Relaxed point defects in C4Al4Si (Pnnm)

Each is one defect in a periodic cell, named by the atoms that it adds and removes. Nearby atoms may have rearranged, and its site needn't be the most stable one. Unless it was free, the lattice is the bulk crystal's, which may come from another functional.

One interstitial Al atom (Al65C64Si16, charge +2, atomic moments summing to 0.3 μB), loosely relaxed in r2SCAN:
145
Lattice="-5.6887 0 6.5292 -5.6887 0 -6.5292 0 -21.6472 0" pbc="T T T"
Al -6.76 -20.807 -4.904
Al -4.747 -19.397 -4.905
C -6.569 -18.779 -4.904
Al -6.641 -16.028 -4.904
C -6.728 -13.781 -4.904
Al -6.661 -11.825 -4.904
Al -4.741 -9.809 -4.903
C -4.672 -7.885 -4.903
Al -4.737 -5.554 -4.904
C -4.814 -2.911 -4.904
Al -4.764 -0.972 -4.904
C -3.897 -18.762 -3.31
C -5.707 -16.274 -3.254
Al -3.817 -16.032 -3.272
Al -5.718 -14.132 -3.265
C -3.739 -13.762 -3.269
Al -3.793 -11.8 -3.266
C -5.693 -10.86 -3.27
Al -7.594 -9.845 -3.269
C -7.652 -7.931 -3.269
Al -5.707 -7.436 -3.269
C -5.685 -5.36 -3.274
Al -7.581 -5.306 -3.273
Si -5.692 -3.462 -3.278
C -7.522 -3.007 -3.269
Al -3.748 -20.793 -3.171
Al -7.6 -1.089 -3.221
C -5.731 -0.057 -3.233
Si -5.744 -18.107 -3.116
Al -2.844 -18.215 -1.694
Si -8.536 -14.222 -1.678
C -8.534 -0.043 -1.654
Al -6.629 -20.705 -1.636
C -6.597 -18.747 -1.583
Al -8.533 -18.214 -1.587
C -8.546 -16.142 -1.632
C -2.857 -16.142 -1.646
Al -6.654 -16.005 -1.609
Si -2.848 -14.222 -1.6
C -6.72 -13.77 -1.625
Al -6.65 -11.82 -1.626
C -8.538 -10.848 -1.632
C -2.849 -10.847 -1.646
Al -4.74 -9.802 -1.641
C -4.67 -7.883 -1.64
Si -8.538 -7.406 -1.64
Si -2.849 -7.406 -1.639
C -8.529 -5.515 -1.64
Al -4.737 -5.533 -1.64
C -2.84 -5.515 -1.64
Al -8.551 -3.439 -1.631
Al -2.863 -3.439 -1.645
C -4.811 -2.961 -1.634
Al -4.793 -1.047 -1.605
C -2.846 -0.042 -1.625
Al -9.437 -20.793 -0.108
Al -1.911 -1.088 -0.057
Al -3.812 -20.648 -0.015
C -9.586 -18.762 0.03
C -3.854 -18.681 -0.035
Si -5.686 -18.2 0.012
Al -3.794 -16.374 -0.007
C -5.688 -16.29 -0.005
Al -9.505 -16.03 -0.006
Al -5.647 -14.179 -0.01
Al -0.029 -14.131 -0.014
C -9.428 -13.762 -0.01
C -3.722 -13.707 0.001
Al -9.482 -11.801 -0.011
Al -3.787 -11.773 0
C -5.692 -10.838 -0.004
Al -7.602 -9.846 -0.005
Al -1.905 -9.844 -0.009
C -7.655 -7.929 -0.005
C -1.962 -7.93 -0.009
Al -5.707 -7.441 -0.013
Al -0.016 -7.436 -0.009
C -5.684 -5.369 -0.003
Al -7.581 -5.33 -0.006
Al -1.892 -5.311 -0.008
Si -5.689 -3.479 0.002
Si -0.004 -3.462 0.001
C -7.51 -3.005 -0.005
C -1.834 -3.006 -0.009
Al -7.532 -1.087 0.021
C -0.042 -0.057 -0.046
C -5.687 -0.006 -0.005
Al -6.643 -20.697 1.625
C -6.537 -18.75 1.625
Al -2.836 -18.255 1.626
Al -8.376 -18.071 1.625
C -2.842 -16.161 1.625
C -8.524 -16.108 1.626
Al -6.607 -15.993 1.625
Si -8.498 -14.188 1.625
Si -2.865 -14.247 1.624
C -6.69 -13.767 1.625
Al -6.628 -11.818 1.625
C -8.54 -10.865 1.626
C -2.845 -10.829 1.625
Al -4.739 -9.788 1.626
C -4.669 -7.871 1.626
Si -8.537 -7.408 1.626
Si -2.84 -7.406 1.626
Al -4.734 -5.58 1.625
C -8.532 -5.512 1.625
C -2.84 -5.513 1.625
Al -8.56 -3.43 1.625
Al -2.87 -3.434 1.625
C -4.813 -2.928 1.625
Al -4.753 -1.003 1.625
C -8.493 -0.054 1.625
C -2.88 -0.024 1.625
Si -5.685 -18.2 3.237
C -3.722 -13.71 3.249
Si -5.689 -3.479 3.249
Al -7.533 -1.087 3.23
Al -3.813 -20.65 3.265
C -3.855 -18.683 3.284
Al -3.794 -16.366 3.258
C -5.688 -16.29 3.255
Al -5.648 -14.178 3.26
Al -3.787 -11.774 3.251
C -5.691 -10.838 3.255
Al -7.602 -9.846 3.256
C -7.655 -7.93 3.257
Al -5.708 -7.441 3.264
C -5.684 -5.369 3.254
Al -7.581 -5.327 3.256
C -7.51 -3.006 3.257
C -5.687 -0.007 3.255
C -6.597 -18.747 4.832
Al -6.628 -20.705 4.886
Al -6.654 -16.004 4.859
C -6.72 -13.77 4.875
Al -6.65 -11.82 4.877
Al -4.74 -9.803 4.893
C -4.67 -7.884 4.891
Al -4.736 -5.532 4.891
C -4.811 -2.961 4.886
Al -4.793 -1.047 4.856
Si -5.744 -18.107 6.365
C -5.706 -16.274 6.504
C -5.693 -10.861 6.521
C -5.684 -5.36 6.525

One interstitial Si atom (Al64C64Si17, charge +4), loosely relaxed in r2SCAN:
145
Lattice="-5.6887 0 6.5292 -5.6887 0 -6.5292 0 -21.6472 0" pbc="T T T"
Al -6.728 -20.835 -4.9
Si -4.743 -19.221 -4.906
C -6.497 -18.803 -4.905
Al -6.627 -15.966 -4.904
C -6.728 -13.782 -4.903
Al -6.668 -11.812 -4.905
Al -4.742 -9.813 -4.902
C -4.67 -7.898 -4.903
Al -4.74 -5.534 -4.904
C -4.813 -2.964 -4.906
Al -4.764 -1.056 -4.905
C -3.936 -18.79 -3.363
Al -3.825 -15.956 -3.277
Al -5.721 -14.08 -3.261
C -3.74 -13.758 -3.267
Al -3.791 -11.787 -3.263
C -5.696 -10.876 -3.269
Al -7.596 -9.844 -3.268
C -7.651 -7.932 -3.269
Al -5.703 -7.44 -3.274
C -5.688 -5.37 -3.272
Al -7.583 -5.342 -3.27
Si -5.697 -3.481 -3.272
C -7.52 -3.009 -3.271
C -5.703 -0.039 -3.265
Al -3.763 -20.831 -3.193
C -5.708 -16.271 -3.248
Al -7.613 -1.102 -3.245
Si -5.773 -18.077 -3.069
Al -2.837 -18.203 -1.691
C -2.857 -16.152 -1.661
Si -8.537 -14.208 -1.675
Si -2.857 -7.414 -1.651
C -8.533 -0.03 -1.656
Al -6.629 -20.719 -1.633
C -6.599 -18.762 -1.569
Al -8.525 -18.202 -1.59
C -8.546 -16.152 -1.618
Al -6.652 -15.955 -1.6
Si -2.849 -14.209 -1.602
C -6.722 -13.772 -1.62
Al -6.656 -11.81 -1.622
C -8.539 -10.856 -1.632
C -2.848 -10.851 -1.644
Al -4.742 -9.805 -1.64
C -4.672 -7.891 -1.642
Si -8.54 -7.413 -1.641
C -8.532 -5.52 -1.638
Al -4.74 -5.544 -1.639
C -2.845 -5.521 -1.644
Al -8.549 -3.456 -1.631
Al -2.856 -3.459 -1.633
C -4.811 -2.967 -1.635
Al -4.776 -1.063 -1.591
C -2.846 -0.025 -1.624
Al -9.454 -20.833 -0.088
Al -3.818 -20.651 -0.012
C -3.849 -18.685 -0.044
Si -5.68 -18.192 0.02
C -5.689 -16.29 -0.001
Al -3.792 -16.341 -0.012
Al -9.512 -15.955 -0.001
Al -5.641 -14.153 -0.007
Al -0.034 -14.081 -0.017
C -9.43 -13.761 -0.009
C -3.715 -13.717 0.002
Al -9.48 -11.788 -0.012
Al -3.783 -11.769 0
C -0.008 -10.874 -0.009
C -5.693 -10.849 -0.005
Al -7.605 -9.838 -0.004
Al -1.906 -9.831 -0.009
C -7.655 -7.925 -0.006
C -1.962 -7.914 -0.009
Al -5.704 -7.448 -0.014
Al -7.58 -5.373 -0.005
C -5.685 -5.372 -0.004
Al -1.893 -5.421 -0.009
Si -5.692 -3.487 0.004
Si -0.021 -3.484 -0.008
C -7.511 -3.003 -0.004
C -1.829 -2.989 -0.01
Al -7.545 -1.099 -0.002
Al -1.921 -1.088 -0.038
C -5.695 -0.014 -0.004
C -0.015 -0.033 -0.016
C -9.621 -18.793 0.083
Al -6.639 -20.71 1.628
C -6.53 -18.763 1.627
Al -2.846 -18.247 1.627
Al -8.326 -18.028 1.624
C -2.825 -16.179 1.624
C -8.525 -16.099 1.625
Al -6.6 -15.94 1.626
Si -8.494 -14.163 1.627
Si -2.862 -14.242 1.624
C -6.688 -13.764 1.625
Al -6.628 -11.807 1.625
C -8.538 -10.875 1.626
C -2.846 -10.835 1.624
Al -4.741 -9.791 1.626
C -4.672 -7.876 1.626
Si -8.544 -7.412 1.628
Si -2.848 -7.415 1.635
Al -4.737 -5.588 1.626
C -8.535 -5.52 1.626
C -2.843 -5.52 1.627
Al -8.55 -3.453 1.623
Al -2.862 -3.456 1.614
C -4.807 -2.936 1.624
Al -4.753 -1.02 1.625
C -8.54 -0.031 1.627
C -2.872 -0.003 1.626
Si -5.677 -18.191 3.232
C -3.715 -13.721 3.248
Al -3.784 -11.772 3.25
Si -5.686 -3.487 3.248
Al -3.814 -20.653 3.262
C -3.848 -18.688 3.295
C -5.688 -16.289 3.252
Al -3.791 -16.331 3.261
Al -5.644 -14.151 3.257
C -5.69 -10.851 3.256
Al -7.602 -9.844 3.254
C -7.655 -7.933 3.254
Al -5.709 -7.447 3.264
C -5.685 -5.373 3.255
Al -7.581 -5.345 3.255
C -7.511 -3.013 3.257
Al -7.543 -1.106 3.254
C -5.694 -0.017 3.257
C -6.6 -18.76 4.819
Al -4.777 -1.065 4.844
Al -6.631 -20.716 4.879
Al -6.652 -15.956 4.85
C -6.722 -13.771 4.871
Al -6.656 -11.809 4.875
Al -4.741 -9.805 4.89
C -4.669 -7.89 4.889
Al -4.739 -5.55 4.889
C -4.813 -2.968 4.888
Si -5.769 -18.078 6.318
C -5.707 -16.272 6.498
Al -5.691 -7.448 6.524
C -5.689 -5.373 6.521

One interstitial Si atom (Al64C64Si17, charge +2), loosely relaxed in r2SCAN:
145
Lattice="-5.6887 0 6.5292 -5.6887 0 -6.5292 0 -21.6472 0" pbc="T T T"
Al -6.627 -20.715 -4.904
C -6.559 -18.778 -4.906
Al -6.631 -16.109 -4.896
C -6.687 -13.805 -4.863
Al -6.638 -11.83 -4.881
Al -4.753 -9.753 -4.852
C -4.675 -7.83 -4.897
Al -4.735 -5.524 -4.898
C -4.802 -2.907 -4.896
Al -4.743 -0.996 -4.895
C -5.688 -21.634 -3.258
Si -5.69 -18.265 -3.304
C -5.695 -16.343 -3.256
Al -3.787 -11.765 -3.258
C -5.696 -10.806 -3.257
Al -7.623 -9.792 -3.297
C -7.648 -7.874 -3.272
Al -5.702 -7.397 -3.262
Al -7.575 -5.311 -3.267
C -5.68 -5.32 -3.264
Si -5.689 -3.432 -3.265
C -7.51 -2.952 -3.263
Al -7.581 -1.037 -3.262
Al -3.803 -20.665 -3.25
C -3.871 -18.712 -3.249
Al -3.805 -16.499 -3.23
Al -5.684 -14.27 -3.199
C -3.748 -13.733 -3.207
Si -8.595 -14.399 -1.803
C -8.55 -16.22 -1.654
C -8.579 -10.736 -1.686
C -8.533 -21.616 -1.635
C -2.843 -21.643 -1.63
Al -6.632 -20.686 -1.639
C -6.579 -18.722 -1.636
Al -8.559 -18.361 -1.638
Al -2.792 -18.314 -1.635
Al -6.658 -16.46 -1.633
C -2.838 -16.194 -1.63
Si -2.836 -14.282 -1.612
C -6.763 -13.743 -1.564
Al -6.643 -11.671 -1.64
C -2.833 -10.831 -1.631
Al -4.689 -9.747 -1.613
C -4.66 -7.827 -1.637
Si -8.538 -7.37 -1.636
Si -2.838 -7.358 -1.623
C -8.527 -5.473 -1.635
Al -4.73 -5.516 -1.632
C -2.834 -5.467 -1.628
Al -8.542 -3.406 -1.63
Al -2.86 -3.398 -1.641
C -4.807 -2.906 -1.631
Al -4.754 -0.993 -1.629
C -5.69 -21.613 0
Al -9.504 -20.661 -0.001
Al -3.778 -20.669 -0.001
C -9.57 -18.703 -0.001
C -3.839 -18.717 -0.001
Si -5.649 -18.302 -0.001
Si -0.018 -18.236 -0.001
Al -9.484 -16.462 0
Al -3.753 -16.51 -0.001
C -5.674 -16.382 -0.001
C -11.372 -16.322 -0.001
Al -5.515 -14.435 0.001
Al -11.352 -14.224 -0.001
C -9.364 -13.727 -0.001
C -3.691 -13.729 0
Si -7.579 -13.135 -0.001
Al -3.79 -11.772 -0.001
Al -9.492 -11.666 -0.001
C -0.005 -10.832 -0.001
C -5.623 -10.733 -0.001
Al -7.607 -9.809 -0.002
Al -1.89 -9.841 -0.001
C -7.652 -7.886 -0.001
C -1.963 -7.913 -0.001
Al -5.699 -7.408 -0.001
Al -0.022 -7.401 -0.001
C -11.369 -5.322 -0.001
Al -7.576 -5.328 -0.001
C -5.682 -5.325 -0.001
Al -1.885 -5.25 -0.001
Si -11.368 -3.431 -0.001
Si -5.694 -3.433 -0.001
C -1.821 -2.967 -0.001
C -7.511 -2.944 -0.001
Al -1.891 -1.052 0
Al -7.582 -1.027 0
C -11.374 -0.006 -0.001
C -8.535 -21.616 1.635
C -2.844 -21.642 1.629
Al -6.633 -20.686 1.639
C -6.58 -18.723 1.635
Al -8.56 -18.363 1.637
Al -2.793 -18.314 1.633
Al -6.658 -16.466 1.632
C -2.838 -16.194 1.628
Si -2.835 -14.282 1.611
C -6.761 -13.742 1.562
Al -6.643 -11.671 1.637
C -2.832 -10.831 1.629
Al -4.689 -9.748 1.611
C -4.659 -7.827 1.635
Si -8.538 -7.37 1.633
Si -2.837 -7.358 1.621
C -8.527 -5.474 1.632
Al -4.73 -5.518 1.63
C -2.834 -5.467 1.626
Al -8.542 -3.406 1.629
Al -2.861 -3.397 1.64
C -4.808 -2.906 1.63
Al -4.755 -0.994 1.629
C -8.549 -16.22 1.652
C -8.578 -10.737 1.683
Si -8.593 -14.398 1.799
Al -3.802 -20.665 3.25
C -3.87 -18.712 3.248
Al -3.805 -16.5 3.228
Al -5.684 -14.27 3.198
C -3.749 -13.732 3.204
C -5.688 -21.634 3.257
Si -5.689 -18.265 3.304
C -5.695 -16.343 3.255
Al -3.787 -11.764 3.256
C -5.697 -10.806 3.255
Al -7.623 -9.792 3.295
C -7.648 -7.873 3.27
Al -5.701 -7.397 3.26
Al -7.575 -5.314 3.265
C -5.68 -5.32 3.261
Si -5.69 -3.432 3.263
C -7.51 -2.951 3.261
Al -7.581 -1.036 3.261
Al -6.627 -20.715 4.903
C -6.559 -18.779 4.904
Al -6.631 -16.107 4.895
C -6.688 -13.805 4.862
Al -6.639 -11.83 4.88
Al -4.753 -9.752 4.851
C -4.675 -7.829 4.896
Al -4.735 -5.523 4.895
C -4.801 -2.907 4.894
Al -4.743 -0.996 4.894

One interstitial Si atom (Al64C64Si17, charge +3, atomic moments summing to 0.4 μB), relaxed in r2SCAN:
145
Lattice="-5.6887 0 6.5292 -5.6887 0 -6.5292 0 -21.6472 0" pbc="T T T"
Al -6.701 -20.828 -4.902
Si -4.742 -19.285 -4.904
C -6.511 -18.786 -4.904
Al -6.635 -15.987 -4.903
C -6.731 -13.78 -4.904
Al -6.667 -11.815 -4.905
Al -4.742 -9.812 -4.902
C -4.67 -7.896 -4.904
Al -4.738 -5.521 -4.905
C -4.811 -2.96 -4.905
Al -4.766 -1.046 -4.905
C -3.929 -18.773 -3.352
Al -3.823 -15.98 -3.275
Al -5.722 -14.099 -3.264
C -3.741 -13.76 -3.267
Al -3.792 -11.792 -3.265
C -5.694 -10.873 -3.268
Al -7.593 -9.842 -3.268
C -7.65 -7.932 -3.269
Al -5.702 -7.436 -3.275
C -5.688 -5.368 -3.272
Al -7.583 -5.328 -3.271
Si -5.698 -3.475 -3.271
C -7.522 -3.009 -3.271
Al -3.779 -20.824 -3.22
C -5.709 -16.269 -3.249
Al -7.606 -1.096 -3.235
C -5.719 -0.065 -3.245
Si -5.762 -18.083 -3.086
Al -2.842 -18.208 -1.698
C -2.858 -16.147 -1.655
Si -8.538 -14.214 -1.678
Al -6.633 -20.72 -1.633
C -6.599 -18.758 -1.575
Al -8.531 -18.207 -1.582
C -8.546 -16.147 -1.623
Al -6.654 -15.97 -1.602
Si -2.85 -14.215 -1.6
C -6.722 -13.772 -1.621
Al -6.653 -11.814 -1.622
C -8.537 -10.853 -1.632
C -2.848 -10.85 -1.645
Al -4.741 -9.803 -1.641
C -4.671 -7.889 -1.642
Si -8.539 -7.409 -1.641
Si -2.854 -7.41 -1.648
C -8.53 -5.519 -1.638
Al -4.738 -5.533 -1.639
C -2.843 -5.519 -1.644
Al -2.858 -3.452 -1.635
Al -8.55 -3.45 -1.632
C -4.81 -2.968 -1.635
Al -4.781 -1.058 -1.6
C -8.539 -0.033 -1.647
C -2.851 -0.03 -1.633
Al -9.468 -20.823 -0.061
Al -3.811 -20.653 -0.016
C -3.849 -18.683 -0.042
Si -5.683 -18.196 0.016
Al -3.792 -16.359 -0.01
C -5.688 -16.289 -0.002
Al -9.511 -15.98 -0.004
Al -5.643 -14.162 -0.008
Al -0.033 -14.1 -0.014
C -9.43 -13.76 -0.01
C -3.718 -13.711 0.002
Al -9.48 -11.791 -0.013
Al -3.784 -11.768 0.001
C -5.692 -10.845 -0.005
Al -7.603 -9.839 -0.004
Al -1.905 -9.833 -0.009
C -7.654 -7.926 -0.005
C -1.961 -7.918 -0.009
Al -5.704 -7.443 -0.014
Al -0.005 -7.44 -0.006
Al -7.579 -5.354 -0.005
C -5.684 -5.372 -0.003
Al -1.894 -5.383 -0.008
Si -5.691 -3.483 0.003
Si -0.018 -3.476 -0.008
C -7.51 -3.005 -0.008
C -1.832 -2.994 -0.009
Al -7.544 -1.094 0.006
Al -1.917 -1.086 -0.045
C -0.029 -0.061 -0.034
C -5.689 -0.012 -0.005
C -9.617 -18.773 0.072
Al -6.639 -20.711 1.626
C -6.537 -18.759 1.625
Al -2.832 -18.252 1.626
Al -8.349 -18.039 1.625
C -2.834 -16.171 1.625
C -8.525 -16.1 1.625
Al -6.602 -15.956 1.626
Si -8.497 -14.17 1.626
Si -2.866 -14.246 1.624
C -6.689 -13.765 1.625
Al -6.628 -11.81 1.625
C -8.538 -10.872 1.625
C -2.845 -10.832 1.625
Al -4.741 -9.788 1.626
C -4.67 -7.875 1.626
Si -8.543 -7.409 1.627
Si -2.845 -7.41 1.632
Al -4.736 -5.581 1.625
C -8.532 -5.517 1.625
C -2.842 -5.518 1.627
Al -8.547 -3.444 1.623
Al -2.865 -3.448 1.617
C -4.809 -2.933 1.625
Al -4.745 -1.011 1.625
C -8.51 -0.062 1.625
C -2.865 -0.006 1.626
Si -5.682 -18.196 3.234
C -3.718 -13.713 3.249
Si -5.687 -3.483 3.248
Al -7.545 -1.099 3.244
Al -3.809 -20.655 3.267
C -3.849 -18.685 3.292
Al -3.792 -16.353 3.26
C -5.688 -16.289 3.253
Al -5.644 -14.161 3.259
Al -3.786 -11.77 3.25
C -5.692 -10.847 3.256
Al -7.602 -9.843 3.254
C -7.655 -7.932 3.254
Al -5.708 -7.442 3.264
C -5.684 -5.372 3.254
Al -7.58 -5.333 3.255
C -7.511 -3.011 3.259
C -5.69 -0.014 3.256
C -6.599 -18.757 4.825
Al -6.633 -20.719 4.882
Al -6.654 -15.971 4.853
C -6.722 -13.771 4.873
Al -6.654 -11.813 4.876
Al -4.74 -9.803 4.891
C -4.669 -7.888 4.89
Al -4.737 -5.536 4.889
C -4.812 -2.968 4.886
Al -4.783 -1.058 4.852
Si -5.762 -18.083 6.336
C -5.709 -16.269 6.501
C -5.695 -10.869 6.52
C -5.688 -5.368 6.521

C in place of one Al atom (Al63C65Si16, charge +1), relaxed in r2SCAN:
144
Lattice="-5.6887 0 6.5292 -5.6887 0 -6.5292 0 -21.6472 0" pbc="T T T"
Al -6.626 -20.667 -4.908
C -6.557 -18.711 -4.913
Al -6.537 -16.143 -4.921
C -6.687 -13.797 -4.901
Al -6.635 -11.839 -4.897
Al -4.746 -9.779 -4.878
C -4.668 -7.853 -4.897
Al -4.732 -5.523 -4.898
C -4.806 -2.922 -4.896
Al -4.767 -1.001 -4.871
C -5.69 -21.625 -3.265
Al -3.796 -20.62 -3.275
C -3.868 -18.656 -3.278
Al -3.827 -16.348 -3.329
C -3.728 -13.764 -3.272
Al -3.788 -11.807 -3.268
C -5.69 -10.845 -3.263
Al -7.599 -9.84 -3.266
C -7.648 -7.914 -3.269
Al -5.704 -7.421 -3.263
Al -7.576 -5.294 -3.268
C -5.68 -5.337 -3.263
Si -5.688 -3.437 -3.264
C -7.508 -2.962 -3.269
Al -7.588 -1.028 -3.266
Si -5.705 -18.209 -3.246
C -5.744 -16.31 -3.199
Al -5.694 -14.237 -3.238
C -2.787 -16.166 -1.668
C -2.842 -21.623 -1.636
Al -6.646 -20.673 -1.63
C -6.601 -18.721 -1.626
Al -8.58 -18.329 -1.555
Al -2.821 -18.24 -1.643
Al -6.743 -16.124 -1.56
Si -2.813 -14.271 -1.641
Si -8.582 -14.165 -1.574
C -6.746 -13.799 -1.622
Al -6.655 -11.841 -1.631
C -8.532 -10.805 -1.646
C -2.843 -10.847 -1.636
Al -4.734 -9.81 -1.634
C -4.665 -7.875 -1.634
Si -8.53 -7.387 -1.636
Si -2.842 -7.392 -1.634
C -8.523 -5.488 -1.635
Al -4.73 -5.528 -1.634
C -2.836 -5.49 -1.635
Al -8.546 -3.398 -1.636
Al -2.859 -3.399 -1.635
C -4.804 -2.899 -1.635
Al -4.742 -0.966 -1.632
C -8.528 -0.034 -1.648
C -8.757 -16.146 -1.312
C -5.692 -21.631 -0.002
Al -9.485 -20.778 -0.002
Al -3.789 -20.619 -0.002
C -9.56 -18.901 -0.001
C -3.864 -18.67 -0.003
Si -11.278 -18.304 -0.001
Si -5.686 -18.207 -0.002
C -11.007 -16.311 -0.001
C -5.683 -16.307 -0.002
Al -3.776 -16.342 -0.002
C -9.507 -16.227 -0.002
Al -5.666 -14.231 -0.002
Al -11.317 -14.118 -0.002
C -3.712 -13.757 -0.003
C -9.426 -13.578 -0.001
Al -3.777 -11.814 -0.002
Al -9.482 -11.681 -0.002
C -5.69 -10.85 -0.002
C -0.012 -10.802 -0.002
Al -7.569 -9.826 -0.002
Al -1.903 -9.842 -0.002
C -7.646 -7.906 -0.002
C -1.964 -7.917 -0.002
Al -5.698 -7.425 -0.002
Al -0.017 -7.422 -0.002
C -11.371 -5.336 -0.002
Al -7.573 -5.289 -0.002
C -5.675 -5.336 -0.002
Al -1.89 -5.292 -0.002
Si -5.681 -3.434 -0.002
C -7.506 -2.975 -0.002
C -1.826 -2.965 -0.002
Al -7.554 -1.05 -0.003
Al -1.887 -1.03 -0.001
C -0.019 -0.035 -0.002
C -8.757 -16.147 1.309
C -2.844 -21.624 1.633
Al -6.647 -20.673 1.627
C -6.601 -18.721 1.622
Al -8.58 -18.329 1.553
Al -2.822 -18.24 1.638
Al -6.744 -16.132 1.557
Si -2.815 -14.271 1.637
Si -8.58 -14.166 1.571
C -6.745 -13.799 1.617
Al -6.654 -11.842 1.628
C -8.53 -10.805 1.642
C -2.842 -10.848 1.632
Al -4.734 -9.81 1.63
C -4.665 -7.875 1.63
Si -8.531 -7.387 1.632
Si -2.842 -7.392 1.629
C -8.524 -5.488 1.63
Al -4.73 -5.528 1.63
C -2.836 -5.49 1.631
Al -8.546 -3.399 1.632
Al -2.859 -3.399 1.631
C -4.804 -2.899 1.631
Al -4.745 -0.966 1.629
C -8.529 -0.034 1.644
C -2.788 -16.166 1.664
Si -5.704 -18.209 3.242
C -5.743 -16.31 3.195
Al -5.694 -14.239 3.235
C -5.69 -21.624 3.262
Al -3.796 -20.619 3.272
C -3.866 -18.656 3.276
Al -3.826 -16.353 3.326
C -3.728 -13.764 3.269
Al -3.788 -11.807 3.264
C -5.69 -10.845 3.26
Al -7.599 -9.839 3.263
C -7.648 -7.914 3.265
Al -5.704 -7.421 3.258
Al -7.576 -5.295 3.263
C -5.68 -5.337 3.259
Si -5.688 -3.437 3.26
C -7.508 -2.962 3.265
Al -7.587 -1.027 3.263
Al -6.625 -20.665 4.904
C -6.556 -18.709 4.909
Al -6.536 -16.148 4.917
C -6.685 -13.796 4.897
Al -6.636 -11.838 4.893
Al -4.746 -9.778 4.873
C -4.667 -7.853 4.892
Al -4.732 -5.522 4.894
C -4.806 -2.921 4.892
Al -4.766 -1 4.868
Si -5.69 -3.435 6.527

Al in place of one C atom (Al65C63Si16, charge -1), relaxed in r2SCAN:
144
Lattice="-5.6887 0 6.5292 -5.6887 0 -6.5292 0 -21.6472 0" pbc="T T T"
Al -6.625 -20.673 -4.899
C -6.573 -18.754 -4.904
Al -6.648 -16.035 -4.918
C -6.753 -13.841 -4.853
C -4.625 -7.805 -4.853
Al -4.73 -5.613 -4.918
C -4.805 -2.89 -4.904
Al -4.753 -0.972 -4.899
Al -6.784 -11.899 -4.724
Al -4.592 -9.746 -4.724
Al -3.794 -20.618 -3.27
C -3.871 -18.681 -3.273
Si -5.705 -18.223 -3.287
Al -3.807 -16.419 -3.269
C -5.704 -16.326 -3.278
C -3.738 -13.731 -3.274
Al -3.821 -11.797 -3.276
Al -7.558 -9.849 -3.277
C -7.64 -7.915 -3.274
C -5.674 -5.32 -3.278
Al -7.57 -5.226 -3.269
Si -5.673 -3.423 -3.288
C -7.508 -2.965 -3.273
Al -7.585 -1.027 -3.27
C -5.689 0.001 -3.262
Al -5.67 -14.254 -3.243
C -5.688 -10.823 -3.218
Al -5.708 -7.393 -3.243
Si -8.498 -14.272 -1.672
C -8.431 -10.828 -1.674
C -2.947 -10.818 -1.674
Si -2.881 -7.373 -1.672
C -2.849 -21.636 -1.64
Al -6.637 -20.668 -1.639
C -6.585 -18.732 -1.634
Al -2.817 -18.256 -1.635
Al -8.551 -18.244 -1.59
C -8.541 -16.171 -1.642
Al -6.647 -16.202 -1.639
C -2.866 -16.18 -1.635
Si -2.887 -14.285 -1.642
C -6.699 -13.773 -1.633
Al -6.603 -11.826 -1.634
Al -4.774 -9.82 -1.633
C -4.679 -7.874 -1.633
Si -8.491 -7.361 -1.642
C -8.512 -5.466 -1.635
C -2.837 -5.474 -1.641
Al -4.731 -5.443 -1.638
Al -8.561 -3.39 -1.635
Al -2.826 -3.402 -1.589
C -4.793 -2.913 -1.635
Al -4.741 -0.977 -1.639
C -8.529 -0.009 -1.639
Al -9.495 -20.654 -0.002
Al -3.8 -20.629 -0.002
C -9.571 -18.749 -0.002
C -3.866 -18.695 -0.002
Si -11.357 -18.196 -0.002
Si -5.69 -18.233 -0.002
Al -3.805 -16.391 -0.002
C -5.701 -16.33 -0.002
C -0.011 -16.31 -0.002
Al -9.512 -16.086 -0.002
Al -5.69 -14.248 -0.002
Al -0.02 -14.001 -0.002
C -9.372 -13.817 -0.002
C -3.743 -13.745 -0.002
Al -9.246 -11.863 -0.002
Al -3.822 -11.81 -0.002
C -5.689 -10.823 -0.002
Al -7.555 -9.835 -0.003
Al -2.132 -9.782 -0.002
C -7.635 -7.901 -0.002
C -2.007 -7.828 -0.002
Al -11.358 -7.647 -0.002
Al -5.688 -7.398 -0.002
Al -1.866 -5.561 -0.002
C -11.367 -5.335 -0.002
Al -7.573 -5.254 -0.002
C -5.677 -5.315 -0.002
Si -5.688 -3.413 -0.002
Si -0.021 -3.449 -0.002
C -7.512 -2.951 -0.002
C -1.807 -2.896 -0.002
Al -7.578 -1.017 -0.002
Al -1.883 -0.991 -0.002
C -5.689 0.001 -0.002
C 0 0.001 -0.002
C -2.849 -21.636 1.636
Al -6.637 -20.669 1.635
C -6.585 -18.733 1.631
Al -2.817 -18.256 1.632
Al -8.551 -18.244 1.586
C -8.541 -16.171 1.638
Al -6.647 -16.201 1.635
C -2.866 -16.179 1.632
Si -2.887 -14.285 1.638
C -6.699 -13.773 1.629
Al -6.604 -11.826 1.629
Al -4.774 -9.82 1.629
C -4.679 -7.873 1.629
Si -8.491 -7.361 1.638
C -8.512 -5.466 1.632
C -2.837 -5.474 1.638
Al -4.731 -5.444 1.635
Al -8.561 -3.39 1.632
Al -2.826 -3.402 1.586
C -4.793 -2.913 1.631
Al -4.741 -0.977 1.636
C -8.529 -0.009 1.636
Si -8.498 -14.272 1.668
C -8.431 -10.828 1.67
C -2.947 -10.817 1.67
Si -2.88 -7.373 1.668
Al -5.67 -14.253 3.239
C -5.689 -10.823 3.214
Al -5.708 -7.392 3.239
Al -3.794 -20.618 3.267
C -3.871 -18.681 3.269
Si -5.706 -18.223 3.283
Al -3.808 -16.419 3.265
C -5.704 -16.326 3.274
C -3.738 -13.731 3.27
Al -3.82 -11.797 3.272
Al -7.558 -9.849 3.273
C -7.64 -7.914 3.27
C -5.674 -5.32 3.275
Al -7.571 -5.227 3.265
Si -5.673 -3.423 3.284
C -7.508 -2.965 3.269
Al -7.585 -1.027 3.267
C -5.689 0.001 3.259
Al -6.785 -11.899 4.72
Al -4.594 -9.746 4.718
C -6.753 -13.841 4.849
C -4.625 -7.805 4.849
Al -6.625 -20.673 4.896
C -6.573 -18.755 4.9
Al -6.649 -16.034 4.914
Al -4.73 -5.613 4.914
C -4.805 -2.89 4.901
Al -4.753 -0.972 4.896
Al -5.689 -10.821 6.527
